Relaxed structures: amorphous H39B37Si24 at 2.020 g/cm³

A learned potential made each cell by melting and quenching, and DFT then relaxed it at 0 K.

A cell of the glass, at a fixed density (B51H53Si33), relaxed in r2SCAN+rVV10:
137
Lattice="10.798 0 0 0 10.798 0 0 0 10.798" pbc="T T T"
H 2.372 6.1 0.01
B 10.79 3.047 0.183
Si 3.739 6.559 0.198
Si 10.723 6.6 0.342
Si 5.512 9.167 0.409
Si 5.098 4.672 0.46
Si 2.19 9.641 0.574
B 1.201 0.54 0.755
H 2.201 4.331 0.784
Si 7.356 0.472 0.877
B 1.556 3.349 0.953
Si 7.816 2.664 1.052
Si 8.736 5.744 1.058
Si 6.688 7.289 1.152
H 3.485 1.672 1.289
B 2.292 1.804 1.294
B 9.751 2.182 1.277
Si 8.849 8.147 1.464
B 10.508 0.627 1.648
H 3.368 10.506 1.563
H 8.111 10.324 1.704
B 4.114 9.553 1.824
B 0.07 3.356 1.905
Si 1.29 7.852 1.879
H 9.93 10.428 1.908
H 5.944 0.738 1.976
Si 3.592 7.672 2.247
B 1.251 0.916 2.444
H 10.678 4.484 2.428
B 1.475 2.636 2.589
Si 5.285 4.363 2.721
B 10.649 1.903 2.819
H 6.787 8.811 2.907
Si 9.069 4.496 2.995
Si 5.519 6.604 3.092
H 1.694 0.114 3.199
B 5.957 0.394 3.164
Si 10.258 8.429 3.232
Si 7.163 3.12 3.262
H 2.077 3.142 3.444
H 4.067 3.849 3.367
B 4.639 10.109 3.377
H 3.869 1.816 3.48
H 1.509 5.99 3.604
B 6.331 9.617 3.648
H 8.446 0.235 3.791
H 10.079 1.89 3.863
B 4.521 1.07 4.118
Si 9.421 6.493 4.107
B 7.324 0.114 4.162
B 6.406 1.564 4.377
H 0.14 3.681 4.412
H 2.551 9.728 4.562
B 1.628 5.68 4.75
B 3.686 10.256 4.728
H 1.501 1.412 4.835
H 3.053 3.394 4.833
H 4.113 6.01 4.819
Si 7.152 6.378 4.77
B 5.132 9.154 4.995
Si 10.388 9.821 5.005
H 4.861 8 5.061
B 0.721 4.297 5.228
B 6.907 9.621 5.258
B 2.439 4.219 5.404
B 3.172 5.779 5.506
H 7.784 8.844 5.473
H 8.741 2.115 5.593
H 5.727 4.785 5.618
H 10.118 6.648 5.623
B 5.339 1.747 5.655
B 3.865 0.836 5.835
Si 1.458 8.831 5.814
B 6.72 0.546 5.933
H 7.565 3.928 5.918
B 0.311 5.908 5.892
Si 0.67 0.964 5.95
H 5.284 2.857 6.04
B 1.875 6.907 6.018
B 6.829 4.845 6.092
H 2.987 1.499 6.228
H 6.714 7.317 6.317
B 4.212 10.036 6.333
H 9.417 4.142 6.496
B 5.892 9.822 6.54
B 10.552 4.451 6.631
H 7.513 0.905 6.743
H 1.495 2.328 6.74
B 1.35 3.518 6.656
Si 9.374 1.431 6.751
B 7.387 6.352 6.768
B 5.133 0.541 6.933
H 4.354 4.09 6.908
B 3.353 4.702 6.882
H 8.542 6.598 6.877
B 3.231 6.526 7.046
H 3.562 9.338 7.028
H 4.115 7.322 7.179
Si 9.669 9.898 7.226
H 6.195 9.114 7.458
Si 1.261 10.194 7.624
B 0.121 5.773 7.7
B 6.55 5.257 7.79
B 1.732 6.717 7.922
H 9.073 2.183 7.987
H 7.11 2.708 8.007
H 5.409 5.563 8.006
B 0.519 4.028 8.08
B 2.239 3.976 8.132
H 10.017 6.403 8.148
H 5.275 3.639 8.403
B 2.949 5.488 8.365
H 1.56 7.73 8.527
H 10.725 3.191 8.642
B 6.656 3.607 8.625
H 2.798 3.077 8.653
Si 8.214 8.761 8.708
B 1.32 5.312 8.844
Si 4.928 0.674 8.929
H 8.779 4.908 8.952
Si 6.674 6.919 8.959
B 7.622 4.916 9.211
H 3.822 5.467 9.161
Si 3.113 9.871 9.22
Si 4.589 8.028 9.439
H 1.891 1.911 9.541
Si 6.864 10.433 9.685
Si 5.049 2.901 9.789
H 9.98 0.827 9.877
H 0.959 5.474 10.001
Si 9.891 8.501 10.224
H 0.104 9.58 10.213
H 10.236 3.84 10.307
B 6.926 3.785 10.378
B 1.378 1.998 10.597
B 7.034 5.632 10.714
B 10.586 1.29 10.796

A cell of the glass, at a fixed density (B50H54Si33), relaxed in r2SCAN+rVV10:
137
Lattice="10.7749 0 0 0 10.7749 0 0 0 10.7749" pbc="T T T"
H 8.602 1.809 0
H 10.14 0.788 0.184
Si 3.71 0.094 0.535
Si 0.54 1.6 0.532
B 0.085 6.387 0.538
B 9.096 6.468 0.615
H 9.229 3.873 0.835
H 0.701 5.4 0.785
Si 5.977 10.365 0.787
B 3.637 5.302 0.904
B 5.308 5.831 0.921
B 0.71 8.02 0.9
H 6.69 2.626 1.049
B 4.933 4.126 1.027
H 8.456 5.567 0.988
B 8.617 8.097 0.985
Si 7.417 1.364 1.083
B 10.055 9.025 1.144
H 3.694 7.81 1.323
H 7.31 4.428 1.37
H 1.76 8.192 1.405
H 7.68 8.353 1.636
Si 10.225 3.237 1.718
B 4.053 6.746 1.724
B 10.06 7.4 1.721
H 10.041 10.155 1.672
H 2.646 3.174 1.767
Si 1.899 0.33 1.945
B 3.471 3.992 2.01
B 6.352 4.758 1.973
H 6.168 7.816 2.095
B 5.665 6.784 2.416
B 2.966 5.619 2.508
H 1.813 5.85 2.623
H 5.141 2.209 2.666
H 2.462 1.433 2.79
Si 8.929 1.578 2.784
B 5.067 3.535 2.778
H 10.091 7.151 2.876
Si 6.199 9.752 2.994
H 7.983 6.231 3.323
H 0.944 8.729 3.262
B 1.103 9.902 3.341
Si 9.722 10.252 3.295
B 6.797 5.818 3.391
B 4.03 6.732 3.441
B 6.589 4.131 3.65
B 3.519 4.357 3.719
B 8.101 9.23 3.844
Si 5.312 1.046 3.902
Si 10.475 4.055 3.869
H 3.395 7.737 3.868
Si 4.005 9.458 4.119
B 5.565 6.704 4.182
H 1.019 7.075 4.192
H 0.483 1.33 4.352
Si 8.219 3.12 4.385
Si 1.93 3.346 4.502
B 5.039 3.982 4.525
Si 8.636 7.385 4.531
B 0.527 0.156 4.579
H 6.374 1.671 4.718
B 2.187 10.2 4.714
B 4.379 5.571 4.758
Si 0.017 6.172 4.805
H 5.826 7.7 4.765
Si 3.07 1.229 4.919
B 6.12 5.258 4.891
H 4.91 3.175 5.382
H 10.573 10.595 5.482
H 3.713 5.778 5.691
Si 7.545 9.519 5.722
H 2.114 9.577 5.735
H 6.747 5.325 5.882
Si 5.229 9.608 6.128
H 8.401 0.146 6.248
H 2.947 7.976 6.243
H 10.412 2.313 6.309
B 7.903 2.73 6.339
H 10.52 8.965 6.397
Si 7.954 7.412 6.731
Si 1.8 3.204 6.778
B 3.243 1.712 6.89
H 3.554 2.925 6.907
B 8.222 1.151 7.001
B 9.483 2.362 7.047
H 9.125 4.921 7.003
Si 0.898 6.215 7.018
H 1.009 0.494 7.101
H 3.585 6.399 7.125
B 2.686 7.215 7.131
Si 4.974 0.843 7.206
H 4.411 4.558 7.204
B 6.654 1.885 7.339
B 8.701 3.885 7.43
H 6.221 4.451 7.391
Si 10.081 7.929 7.377
B 1.674 1.373 7.528
B 6.987 3.596 7.605
Si 5.973 8.025 7.698
H 1.155 9.409 7.905
B 9.273 1.254 8.408
B 3.081 1.027 8.488
Si 2.129 8.493 8.528
H 3.082 10.587 8.482
B 7.546 0.996 8.569
Si 1.755 4.576 8.609
Si 4.079 4.654 8.642
H 5.179 0.179 8.728
H 10.037 0.394 8.68
B 9.518 2.981 8.702
Si 4.224 6.925 8.737
H 7.267 10.658 8.918
B 6.711 2.541 9.003
B 7.976 3.76 9.051
H 9.85 5.615 9.069
H 10.47 3.441 9.235
B 9.908 8.183 9.288
Si 1.588 2.314 9.368
H 1.53 7.109 9.403
Si 5.737 9.603 9.359
B 8.297 2.125 9.6
H 7.465 7.299 9.595
H 7.862 4.684 9.782
B 9.885 6.499 9.845
B 3.578 1.691 10.022
B 0.544 7.492 10.043
Si 5.051 3.039 10.051
B 8.505 7.533 10.126
Si 3.679 8.874 10.08
H 0.765 10.065 10.051
H 8.541 10.177 10.25
B 0.113 9.133 10.406
B 9.106 9.165 10.462
H 2.85 2.446 10.679
H 2.921 5.346 10.737
H 5.886 6.255 10.744

A cell of the glass, at a fixed density (B52H54Si33), relaxed in r2SCAN+rVV10:
139
Lattice="10.8257 0 0 0 10.8257 0 0 0 10.8257" pbc="T T T"
B 9.435 2.636 0.017
Si 7.257 5.736 0.027
B 7.752 0.402 0.146
Si 4.417 10.346 0.322
H 5.604 3.726 0.45
B 9.324 6.353 0.569
Si 0.089 1.429 0.808
B 3.152 4.434 0.752
H 4.714 6.392 0.852
Si 9.434 10.418 0.933
H 5.796 1.688 1.046
B 6.967 1.655 1.04
H 3.314 1.831 0.954
B 8.032 3.046 0.954
H 7.556 4.211 0.992
Si 3.402 8.387 0.985
B 4.774 3.938 1.25
Si 1.256 9.125 1.348
Si 6.752 7.678 1.397
Si 8.958 8.172 1.375
B 3.416 2.861 1.512
B 4.245 5.55 1.535
H 9.023 5.606 1.474
H 0.919 3.607 1.591
H 1.926 6.449 1.621
Si 0.143 7.084 1.718
B 9.525 2.693 1.786
B 2.014 3.85 1.942
B 7.812 0.393 1.955
B 2.557 5.504 1.977
H 1.592 1.026 2.192
H 10.043 3.607 2.324
B 9.45 1.039 2.431
B 8.037 2.061 2.409
H 7.224 10.425 2.619
Si 4.972 8.405 2.681
Si 4.456 10.672 2.692
B 4.63 3.079 2.781
B 5.134 4.752 2.775
H 0.146 6.213 2.897
Si 2.119 10.649 2.923
H 5.381 2.241 3.143
B 2.916 3.011 3.191
B 3.708 5.727 3.207
H 9.359 9.33 3.291
H 9.954 0.711 3.453
H 7.607 2.458 3.546
B 2.33 4.655 3.479
H 7.222 6.67 3.637
H 2.518 2.087 3.799
H 0.326 2.876 3.793
H 3.751 6.738 3.809
B 3.945 4.187 3.941
Si 6.632 5.351 3.895
H 9.17 6.514 3.95
H 1.13 8.043 4.081
H 9.512 4.084 4.161
H 1.484 4.94 4.252
B 9.566 8.946 4.392
Si 8.149 3.768 4.615
H 6.741 0.622 4.778
B 9.478 7.292 4.786
B 0.2 8.157 4.823
H 7.218 8.304 4.781
Si 5.355 0.13 4.913
Si 4.976 8.689 4.924
Si 1.152 0.215 5
H 8.647 0.285 5.055
H 4.244 3.92 5.138
H 3.487 8.701 5.128
Si 0.283 2.356 5.162
H 9.708 1.92 5.413
H 2.435 6.649 5.51
B 8.184 8.434 5.463
B 10.677 9.696 5.538
B 9.004 10.086 5.53
H 2.871 2.458 5.593
H 0.401 5.72 5.606
Si 5.183 5.231 5.716
B 10.707 6.805 5.836
H 5.558 7.714 5.866
H 2.308 10.289 5.969
H 8.489 5.747 6.426
B 9.016 6.824 6.469
B 4.415 0.678 6.606
B 3.152 1.888 6.582
Si 3.356 6.342 6.616
B 0.597 8.37 6.556
Si 0.414 4.059 6.73
H 7.915 1.491 6.85
Si 7.956 2.967 6.785
H 1.762 8.507 6.756
B 7.991 9.625 6.817
B 2.717 0.232 6.866
H 7.035 10.316 6.903
B 9.794 10.077 7.098
Si 5.893 3.744 7.321
B 7.855 7.984 7.277
H 10.126 0.308 7.508
B 4.633 2.214 7.473
B 10.69 7.087 7.477
H 0.728 1.704 7.618
B 1.873 1.456 7.774
Si 2.375 4.55 7.793
Si 4.097 8.193 7.881
B 3.906 10.258 7.864
B 3.079 2.715 8.088
Si 9.567 3.863 8.139
H 0.59 6.351 8.065
B 10.44 8.655 8.052
B 9.163 7.413 8.188
B 8.815 9.107 8.238
B 5.122 0.703 8.25
Si 6.225 7.577 8.363
H 6.257 0.456 8.475
B 2.349 0 8.626
Si 5.844 5.314 9.072
H 9.653 0.688 9.167
B 4.299 2.011 9.159
H 0.076 8.914 9.207
B 2.598 1.6 9.341
H 8.482 9.577 9.26
B 3.855 0.357 9.443
H 7.246 2.402 9.403
Si 9.181 5.848 9.394
H 4.39 5.35 9.506
Si 2.943 7.521 9.753
Si 1.554 9.387 9.796
Si 2.376 5.282 9.949
H 4.897 2.625 9.964
H 0.442 7.033 9.992
B 9.265 0.995 10.236
H 10.051 3.448 10.22
H 1.935 1.943 10.262
H 7.119 10.397 10.301
B 7.837 2.031 10.366
Si 6.118 8.916 10.384
H 0.682 5.068 10.615
B 0.035 6.146 10.654

A cell of the glass, at a fixed density (B51H53Si33), relaxed in r2SCAN+rVV10:
137
Lattice="10.798 0 0 0 10.798 0 0 0 10.798" pbc="T T T"
H 0.659 9.076 0.122
H 3.631 0.876 0.165
B 9.264 5.725 0.248
H 6.66 9.453 0.268
B 10.47 8.491 0.427
Si 3.701 5.579 0.556
Si 3.317 8.584 0.581
B 7.578 8.776 0.568
H 10.368 2.684 0.842
H 2.284 3.353 0.915
H 7.039 4.752 0.944
H 1.117 0.489 0.954
Si 6.703 1.235 1.031
B 9.115 9.454 1.018
B 7.702 5.712 1.118
H 9.232 10.627 1.101
B 10.483 6.827 1.239
H 0.805 6.406 1.354
B 6.907 7.269 1.424
B 5.293 2.735 1.511
Si 4.94 7.235 1.601
H 2.559 5.264 1.685
H 4.236 2.226 1.793
H 8.65 2.705 1.774
B 9.259 5.556 1.956
H 2.235 2.153 2.128
B 10.114 8.434 2.076
Si 2.245 9.861 2.102
B 8.106 1.835 2.416
Si 8.118 8.472 2.54
Si 5.677 0.102 2.739
B 7.912 6.448 2.673
B 6.37 2.212 2.777
B 9.542 7.019 2.825
Si 5.632 4.164 2.995
Si 3.153 7.641 3.015
Si 0.219 9.723 3.192
Si 9.573 0.784 3.429
Si 9.68 4.215 3.406
Si 2.068 5.642 3.397
Si 3.565 0.103 3.645
Si 2.518 2.163 3.584
H 7.357 6.069 3.632
H 5.731 1.579 3.656
Si 0.263 2.443 3.783
H 10.01 6.987 3.982
Si 7.573 3.298 4.064
Si 7.225 9.851 4.122
Si 3.613 4.079 4.155
H 5.575 6.456 4.311
Si 0.133 5.656 4.732
H 5.951 9.181 4.833
Si 3.29 8.979 4.883
H 8.373 7.766 5.134
Si 1.067 9.016 5.26
B 5.805 6.694 5.45
Si 8.664 0.166 5.48
H 5.764 1.274 5.566
H 3.673 4.008 5.607
H 7.98 4.981 5.552
H 0.459 1.135 5.753
B 6.177 8.423 5.829
H 3.125 1.675 5.883
Si 7.118 1.838 5.902
B 7.5 7.449 5.875
H 1.671 4.026 6.092
B 4.537 8.06 6.07
B 7.314 5.744 6.175
H 5.409 4.241 6.308
H 3.359 5.843 6.378
H 9.836 3.371 6.475
Si 0.172 7.233 6.458
B 5.7 5.337 6.644
B 4.377 6.399 6.635
Si 10.108 9.485 6.604
B 0.763 1.469 6.863
B 2.529 1.834 6.898
B 1.576 3.358 7.08
H 2.399 10.197 7.071
B 5.329 9.031 7.239
B 10.619 2.966 7.29
H 4.05 3.658 7.319
H 5.141 10.201 7.303
B 8.023 6.76 7.354
B 7.085 8.387 7.45
B 2.029 0.39 7.608
H 9.169 6.664 7.636
H 9.092 1.107 7.735
B 4.225 7.781 7.697
H 7.81 9.293 7.702
B 3.174 3.071 7.835
B 6.975 5.526 7.812
B 10.169 1.527 8.014
H 0.124 5.245 7.973
Si 6.75 2.239 8.132
H 10.631 9.987 8.14
B 0.466 0.287 8.234
H 5.576 3.105 8.156
B 5.273 6.262 8.221
H 3.153 8.028 8.166
H 4.335 0.837 8.277
B 0.515 4.161 8.253
B 3.295 1.362 8.455
H 7.537 4.65 8.487
B 5.658 8.066 8.645
B 6.891 6.967 8.666
B 2.168 4.071 8.79
H 2.634 5.169 8.784
Si 0.533 7.295 8.81
H 0.915 8.719 8.762
B 10.238 2.982 9.066
H 4.721 5.644 9.059
H 9.007 9.287 9.279
B 1.838 0.216 9.355
Si 8.33 3.304 9.394
H 7.754 10.485 9.359
B 3.336 2.861 9.526
Si 6.564 0.498 9.606
B 10.611 1.078 9.674
H 5.465 8.567 9.701
H 2.151 9.904 9.664
H 5.301 10.555 9.731
B 0.8 3.928 9.911
H 6.01 4.245 9.972
H 9.695 0.493 10.14
Si 2.438 6.928 10.062
B 2.848 1.387 10.221
H 9.382 4.762 10.348
Si 7.819 7.02 10.343
B 9.936 7.156 10.251
B 9.012 8.669 10.287
H 0.622 4.91 10.549
Si 4.817 3.686 10.631
B 1.241 1.146 10.74
B 0.217 2.508 10.658
B 1.952 2.832 10.705
H 7.883 3.201 10.795

A cell of the glass, at a fixed density (B50H54Si33), relaxed in r2SCAN+rVV10:
137
Lattice="10.7749 0 0 0 10.7749 0 0 0 10.7749" pbc="T T T"
B 5.718 6.828 0.14
H 4.836 7.617 0.287
H 2.06 1.528 0.359
B 8.862 6.886 0.542
H 5.643 1.87 0.622
B 8.848 5.109 0.573
B 5.492 5.062 0.659
H 3.602 10.757 0.651
H 9.8 7.546 0.833
H 9.771 4.432 0.888
Si 0.352 9.516 0.88
B 7.276 7.383 0.977
H 6.118 9.544 1.001
B 7.15 4.531 1.054
Si 7.355 0.063 1.184
H 1.315 10.61 1.19
Si 9.823 1.85 1.339
H 4.546 4.523 1.277
Si 1.707 7.688 1.384
Si 1.303 2.159 1.456
B 4.202 0.135 1.645
B 5.64 1.151 1.566
Si 1.299 4.478 1.585
H 7.294 8.361 1.625
H 7.228 3.557 1.723
B 8.019 6.002 1.737
B 6.337 6.118 1.653
B 5.724 10.164 1.999
H 9.11 2.857 2.141
Si 9.385 10.489 2.111
Si 3.344 5.465 2.299
B 4.354 1.598 2.618
H 3.936 2.712 2.585
H 5.735 1.795 2.667
H 5.831 6.322 2.718
H 9.406 8.165 2.697
H 8.392 5.92 2.95
Si 3.543 7.826 2.881
B 4.372 9.623 2.915
B 3.443 0.3 3.164
Si 1.65 1.011 3.419
H 5.951 4.109 3.41
H 7.717 1.569 3.466
Si 1.581 6.872 3.601
B 6.022 9.836 3.641
H 8.983 4.243 3.746
Si 0.271 4.58 3.667
Si 8.72 7.378 3.733
Si 10.598 10.498 4.028
H 0.23 9.083 4.198
B 7.532 2.252 4.42
B 6.545 3.738 4.363
Si 2.857 4.758 4.382
Si 4.774 0.148 4.58
B 8.267 3.833 4.624
Si 1.498 2.907 4.702
H 2.485 9.007 4.73
Si 6.97 8.519 4.751
Si 10.513 6.487 4.866
H 4.911 1.891 4.977
Si 4.939 7.398 5.033
H 9.954 0.226 5.233
B 6.003 2.327 5.273
H 7.176 6.054 5.439
H 9.875 2.073 5.603
B 8.778 2.514 5.648
B 7.191 4.883 5.574
H 4.627 4.151 5.811
B 5.82 3.906 5.943
B 2.642 9.218 5.882
B 7.357 1.542 6.024
H 1.298 0.677 6.057
H 7.402 0.373 6.173
H 0.186 8.786 6.221
B 3.749 10.419 6.178
Si 3.989 5.648 6.255
B 8.493 4.089 6.352
H 9.181 10.045 6.399
H 2.332 6.76 6.513
H 9.233 7.717 6.546
H 5.053 8.212 6.585
Si 8.321 8.884 6.686
B 1.994 10.74 6.705
B 1.188 8.991 6.793
H 3.62 1.946 6.941
Si 1.235 3.407 6.885
Si 0.096 5.402 6.864
B 6.265 2.555 6.979
H 9.317 4.812 6.956
B 2.445 7.871 6.995
B 4.055 8.84 7.023
B 7.972 2.689 7.19
B 6.925 4.156 7.248
B 3.493 0.856 7.354
H 5.916 10.675 7.391
B 4.767 10.493 7.569
H 8.225 6.423 7.661
H 5.565 2.116 7.808
Si 3.149 4.246 7.86
H 4.3 3.342 7.954
H 8.544 2.298 8.132
B 1.189 10.014 8.174
H 0.011 10.466 8.215
H 5.804 7.391 8.294
B 1.521 8.353 8.342
B 2.228 0.474 8.476
B 3.238 8.114 8.535
B 7.814 6.135 8.732
B 6.59 4.934 8.754
B 4.34 9.358 8.816
B 3.885 0.276 8.91
H 0.714 7.717 8.932
H 1.654 1.351 9.036
Si 0.315 3.149 9.027
Si 8.146 9.111 9.002
Si 10.694 5.49 9.147
B 6.277 6.685 9.117
H 3.549 7.141 9.128
H 6.212 1.083 9.311
B 2.592 9.645 9.297
H 4.135 5.461 9.454
H 8.499 3.554 9.573
H 5.198 9.047 9.574
Si 7.477 0.444 9.674
Si 10.152 10.133 9.679
H 4.311 0.963 9.771
B 5.27 5.483 9.777
Si 9.507 1.601 9.877
B 7.935 4.539 9.923
B 8.989 5.975 9.894
Si 2.384 3.901 9.956
B 7.762 7.391 9.973
H 5.926 2.964 10.099
B 6.234 4.098 10.225
H 2.388 9.546 10.461
H 3.485 3.165 10.63
Si 1.585 5.933 10.644

A cell of the glass, at a fixed density (B51H53Si33), relaxed in r2SCAN+rVV10:
137
Lattice="10.798 0 0 0 10.798 0 0 0 10.798" pbc="T T T"
H 4.866 9.367 0.072
Si 10.316 2.426 0.217
Si 7.912 2.686 0.234
H 1.6 3.202 0.322
Si 4.633 4.251 0.308
H 7.437 1.295 0.403
Si 10.686 5.57 0.36
Si 8.22 5.843 0.371
H 4.585 0.614 0.631
Si 0.595 9.048 0.717
Si 9.109 9.541 0.861
B 0.786 3.818 1.016
Si 2.567 4.719 1.247
Si 0.288 0.457 1.324
Si 6.689 4.338 1.422
H 1.979 1.297 1.513
Si 7.929 7.709 1.62
H 2.565 9.243 1.566
H 6.936 10.288 1.744
B 4.474 0.381 1.791
H 6.505 7.937 1.845
H 4.82 8.378 1.784
Si 0.545 7.144 2.062
H 0.925 3.526 2.185
H 8.89 4.159 2.329
B 3.175 9.95 2.302
B 2.728 0.823 2.366
B 4.713 9.383 2.397
H 8.397 1.274 2.477
H 3.999 2.986 2.542
H 3.652 7.166 2.48
B 6.066 10.462 2.532
H 6.33 2.15 2.57
Si 9.345 0.178 2.699
B 5.602 1.282 2.924
B 4.037 1.852 2.872
H 0.246 5.37 3.107
Si 2.723 6.203 3.104
Si 9.443 7.807 3.266
H 6.276 6.624 3.358
H 10.616 2.236 3.481
B 9.001 4.152 3.512
Si 6.135 5.166 3.57
H 1.091 10.343 3.653
B 2.31 10.598 3.65
B 5.674 9.401 3.818
H 7.826 2.042 3.872
B 2.789 1.396 3.975
B 10.456 4.838 3.983
B 3.761 9.419 3.958
H 6.246 8.401 4.072
B 6.201 0.187 4.159
B 10.183 3.039 4.247
H 2.076 2.2 4.43
B 8.365 2.896 4.444
H 3.376 8.34 4.384
B 4.666 1.28 4.517
H 8.755 6.742 4.456
Si 9.292 9.652 4.544
H 3.681 3.584 4.642
B 7.684 4.506 4.572
H 1.801 3.99 4.66
Si 4.11 4.975 4.719
B 9.046 5.551 4.667
H 7.177 0.444 4.771
B 3.349 0.112 4.968
B 0.681 3.997 5.019
Si 1.79 7.332 5.001
Si 0.694 9.389 4.989
B 4.888 10.315 5.066
H 4.895 2.091 5.343
B 10.573 5.459 5.584
H 0.245 6.593 5.671
H 7.054 8.634 5.731
B 7.511 3.368 5.842
B 0.045 2.68 5.908
H 5.1 7.64 5.941
H 0.739 1.715 6.005
H 6.45 2.88 6.038
H 2.945 0.441 6.115
B 9.027 2.446 6.06
H 8.78 1.326 6.238
B 8.062 5.053 6.172
H 5.07 10.013 6.18
H 9.327 10.651 6.25
H 7.303 5.91 6.462
B 3.764 5.648 6.603
B 0.352 4.26 6.663
B 2.641 6.947 6.73
H 9.65 7.761 6.684
B 4.382 7.3 6.828
B 7.413 8.966 6.803
Si 2.06 10.037 6.771
H 4.08 3.308 6.864
H 6.492 0.637 6.971
H 1.402 4.776 7.069
B 8.694 10.109 7.1
B 9.638 4.957 7.174
H 4.466 0.887 7.338
B 10.022 3.154 7.346
B 8.398 3.696 7.271
B 3.097 8.444 7.353
B 8.977 8.423 7.401
B 7.073 10.577 7.537
B 3.761 4.184 7.641
H 0.548 7.849 7.567
H 5.108 9.394 7.752
H 7.373 6.605 7.909
H 9.73 5.747 8.063
B 1.599 7.608 8.093
B 7.531 7.819 8.127
B 4.609 8.309 8.219
B 6.323 9.094 8.173
Si 1.918 3.998 8.426
Si 4.728 5.994 8.397
B 9.578 9.665 8.495
B 8.417 0.172 8.603
H 10.724 9.9 8.606
Si 1.708 0.505 8.66
Si 3.944 1.107 8.706
H 8.765 1.301 8.744
Si 0.271 2.333 8.826
Si 7.234 3.449 8.895
Si 4.882 3.196 9.014
B 8.869 8.226 9.13
Si 6.886 5.71 9.284
B 6.938 10.335 9.287
Si 1.426 6.059 9.405
H 4.48 0.039 9.545
B 7.197 8.638 9.612
Si 1.79 9.097 9.551
H 9.51 7.391 9.685
B 8.489 9.779 9.849
H 6.261 0.177 10.006
Si 3.958 8.56 10.064
Si 3.578 6.309 10.44
H 6.616 8.105 10.496
